Relaxed structures: Hf3Zr2Ge3

In Hf3Zr2Ge3, one Ge atom in 12 was replaced by Ga, As or In. All runs used one cell of 32 atoms, in which the atoms and the lattice relaxed.

Hf3Zr2Ge3 (P63/mcm), relaxed in r2SCAN:
{"group": "P6_3/mcm", "cell": {"a": 8.008, "c": 5.563}, "sites": [["Ge", "6g", 0, 0.3871, 0.25], ["Hf", "6g", 0, 0.2531, 0.75], ["Zr", "4d", "1/3", "2/3", 0]]}

Hf3Zr2Ge3 (P63/mcm), relaxed in PBEsol:
{"group": "P6_3/mcm", "cell": {"a": 7.949, "c": 5.512}, "sites": [["Ge", "6g", 0, 0.3885, 0.75], ["Hf", "6g", 0, 0.2522, 0.25], ["Zr", "4d", "1/3", "2/3", 0]]}

Hf3Zr2Ge3 (P63/mcm), relaxed in HSE06:
{"group": "P6_3/mcm", "cell": {"a": 8.004, "c": 5.561}, "sites": [["Ge", "6g", 0, 0.3884, 0.75], ["Hf", "6g", 0, 0.253, 0.25], ["Zr", "4d", "1/3", "2/3", 0]]}

Ga substituting for Ge in Hf3Zr2Ge3 (P63/mcm), 1 in 12, relaxed in r2SCAN:
{"group": "Amm2", "cell": {"a": 11.143, "b": 13.87, "c": 8.009}, "sites": [["Ga", "2a", 0, 0, 0.6104], ["Ge", "2b", 0.5, 0, 0.613], ["Ge", "4c", 0.2481, 0, 0.3884], ["Ge", "4d", 0, 0.1934, 0.1934], ["Ge", "4e", 0.5, 0.1936, 0.1936], ["Ge", "8f", 0.2503, 0.1934, 0.8064], ["Hf", "2a", 0, 0, 0.2513], ["Hf", "2b", 0.5, 0, 0.2532], ["Hf", "4c", 0.2505, 0, 0.7484], ["Hf", "4d", 0, 0.1255, 0.8734], ["Hf", "4e", 0.5, 0.1266, 0.8736], ["Hf", "8f", 0.2512, 0.1263, 0.1267], ["Zr", "8f", 0.1253, 0.1674, 0.4997], ["Zr", "8f", 0.3753, 0.1666, 0.4998]]}

Ga substituting for Ge in Hf3Zr2Ge3 (P63/mcm), 1 in 12, relaxed in PBEsol:
{"group": "Amm2", "cell": {"a": 11.035, "b": 13.773, "c": 7.952}, "sites": [["Ga", "2b", 0.5, 0, 0.6096], ["Ge", "2a", 0, 0, 0.6116], ["Ge", "4c", 0.2518, 0, 0.3896], ["Ge", "4d", 0, 0.1943, 0.1942], ["Ge", "4e", 0.5, 0.1941, 0.1941], ["Ge", "8f", 0.2497, 0.1941, 0.8057], ["Hf", "2a", 0, 0, 0.2523], ["Hf", "2b", 0.5, 0, 0.2502], ["Hf", "4c", 0.2494, 0, 0.7492], ["Hf", "4d", 0, 0.1262, 0.874], ["Hf", "4e", 0.5, 0.1253, 0.8739], ["Hf", "8f", 0.249, 0.1258, 0.1262], ["Zr", "8f", 0.1248, 0.1666, 0.4998], ["Zr", "8f", 0.3748, 0.1674, 0.4998]]}

Ga substituting for Ge in Hf3Zr2Ge3 (P63/mcm), 1 in 12, relaxed in HSE06:
{"group": "Amm2", "cell": {"a": 11.142, "b": 13.865, "c": 8.007}, "sites": [["Ga", "2a", 0, 0, 0.6095], ["Ge", "2b", 0.5, 0, 0.6118], ["Ge", "4c", 0.2481, 0, 0.3896], ["Ge", "4d", 0, 0.1941, 0.1941], ["Ge", "4e", 0.5, 0.1942, 0.1942], ["Ge", "8f", 0.2504, 0.194, 0.8057], ["Hf", "2a", 0, 0, 0.2514], ["Hf", "2b", 0.5, 0, 0.2532], ["Hf", "4c", 0.2508, 0, 0.7484], ["Hf", "4d", 0, 0.1256, 0.8736], ["Hf", "4e", 0.5, 0.1266, 0.8736], ["Hf", "8f", 0.2512, 0.1263, 0.1266], ["Zr", "8f", 0.1254, 0.1675, 0.4996], ["Zr", "8f", 0.3753, 0.1666, 0.4998]]}

As substituting for Ge in Hf3Zr2Ge3 (P63/mcm), 1 in 12, relaxed in r2SCAN:
{"group": "Amm2", "cell": {"a": 11.115, "b": 13.863, "c": 8.009}, "sites": [["As", "2a", 0, 0, 0.6159], ["Ge", "2b", 0.5, 0, 0.613], ["Ge", "4c", 0.2515, 0, 0.3854], ["Ge", "4d", 0, 0.1938, 0.1937], ["Ge", "4e", 0.5, 0.1934, 0.1934], ["Ge", "8f", 0.2496, 0.1936, 0.8066], ["Hf", "2a", 0, 0, 0.2536], ["Hf", "2b", 0.5, 0, 0.2532], ["Hf", "4c", 0.2505, 0, 0.7456], ["Hf", "4d", 0, 0.1274, 0.8743], ["Hf", "4e", 0.5, 0.1265, 0.8734], ["Hf", "8f", 0.2493, 0.1268, 0.1263], ["Zr", "8f", 0.1249, 0.166, 0.5002], ["Zr", "8f", 0.3748, 0.1667, 0.5001]]}

As substituting for Ge in Hf3Zr2Ge3 (P63/mcm), 1 in 12, relaxed in PBEsol:
{"group": "Amm2", "cell": {"a": 11.014, "b": 13.757, "c": 7.95}, "sites": [["As", "2a", 0, 0, 0.6139], ["Ge", "2b", 0.5, 0, 0.6116], ["Ge", "4c", 0.2514, 0, 0.3869], ["Ge", "4d", 0, 0.1943, 0.1942], ["Ge", "4e", 0.5, 0.1941, 0.1942], ["Ge", "8f", 0.2497, 0.1943, 0.806], ["Hf", "2a", 0, 0, 0.2532], ["Hf", "2b", 0.5, 0, 0.2523], ["Hf", "4c", 0.25, 0, 0.7464], ["Hf", "4d", 0, 0.1267, 0.8745], ["Hf", "4e", 0.5, 0.126, 0.8739], ["Hf", "8f", 0.2493, 0.1263, 0.1258], ["Zr", "8f", 0.1249, 0.166, 0.5001], ["Zr", "8f", 0.3748, 0.1668, 0.5002]]}

As substituting for Ge in Hf3Zr2Ge3 (P63/mcm), 1 in 12, relaxed in HSE06:
{"group": "Amm2", "cell": {"a": 11.11, "b": 13.855, "c": 8.003}, "sites": [["As", "2b", 0.5, 0, 0.6141], ["Ge", "2a", 0, 0, 0.6117], ["Ge", "4c", 0.2485, 0, 0.3868], ["Ge", "4d", 0, 0.194, 0.1941], ["Ge", "4e", 0.5, 0.1943, 0.1942], ["Ge", "8f", 0.2503, 0.1943, 0.806], ["Hf", "2a", 0, 0, 0.2531], ["Hf", "2b", 0.5, 0, 0.2536], ["Hf", "4c", 0.2499, 0, 0.7456], ["Hf", "4d", 0, 0.1265, 0.8734], ["Hf", "4e", 0.5, 0.1273, 0.874], ["Hf", "8f", 0.2508, 0.1268, 0.1263], ["Zr", "8f", 0.1252, 0.1667, 0.5002], ["Zr", "8f", 0.3751, 0.1659, 0.5002]]}

In substituting for Ge in Hf3Zr2Ge3 (P63/mcm), 1 in 12, relaxed in r2SCAN:
{"group": "Amm2", "cell": {"a": 11.176, "b": 13.956, "c": 8.028}, "sites": [["Ge", "2a", 0, 0, 0.6127], ["Ge", "4c", 0.2534, 0, 0.389], ["Ge", "4d", 0, 0.1934, 0.193], ["Ge", "4e", 0.5, 0.1938, 0.1955], ["Ge", "8f", 0.2486, 0.1927, 0.8062], ["Hf", "2a", 0, 0, 0.2519], ["Hf", "2b", 0.5, 0, 0.2404], ["Hf", "4c", 0.2437, 0, 0.7514], ["Hf", "4d", 0, 0.1274, 0.8729], ["Hf", "4e", 0.5, 0.1292, 0.8785], ["Hf", "8f", 0.2478, 0.1266, 0.1275], ["In", "2b", 0.5, 0, 0.6081], ["Zr", "8f", 0.1241, 0.1663, 0.4994], ["Zr", "8f", 0.3729, 0.1707, 0.4984]]}

In substituting for Ge in Hf3Zr2Ge3 (P63/mcm), 1 in 12, relaxed in PBEsol:
{"group": "Amm2", "cell": {"a": 11.076, "b": 13.854, "c": 7.967}, "sites": [["Ge", "2a", 0, 0, 0.6112], ["Ge", "4c", 0.2532, 0, 0.3902], ["Ge", "4d", 0, 0.1941, 0.1936], ["Ge", "4e", 0.5, 0.1945, 0.1962], ["Ge", "8f", 0.2485, 0.1934, 0.8055], ["Hf", "2a", 0, 0, 0.2509], ["Hf", "2b", 0.5, 0, 0.2394], ["Hf", "4c", 0.2439, 0, 0.7522], ["Hf", "4d", 0, 0.1269, 0.8733], ["Hf", "4e", 0.5, 0.129, 0.879], ["Hf", "8f", 0.2481, 0.1262, 0.1271], ["In", "2b", 0.5, 0, 0.6075], ["Zr", "8f", 0.1242, 0.1663, 0.4994], ["Zr", "8f", 0.373, 0.1706, 0.4985]]}

In substituting for Ge in Hf3Zr2Ge3 (P63/mcm), 1 in 12, relaxed in HSE06:
{"group": "Amm2", "cell": {"a": 11.174, "b": 13.944, "c": 8.028}, "sites": [["Ge", "2a", 0, 0, 0.6117], ["Ge", "4c", 0.2532, 0, 0.3899], ["Ge", "4d", 0, 0.1941, 0.1937], ["Ge", "4e", 0.5, 0.1944, 0.196], ["Ge", "8f", 0.2486, 0.1934, 0.8055], ["Hf", "2a", 0, 0, 0.2522], ["Hf", "2b", 0.5, 0, 0.2415], ["Hf", "4c", 0.2438, 0, 0.7508], ["Hf", "4d", 0, 0.1273, 0.8731], ["Hf", "4e", 0.5, 0.129, 0.8787], ["Hf", "8f", 0.2478, 0.1266, 0.1274], ["In", "2b", 0.5, 0, 0.6078], ["Zr", "8f", 0.1241, 0.1664, 0.4994], ["Zr", "8f", 0.3729, 0.1706, 0.4983]]}
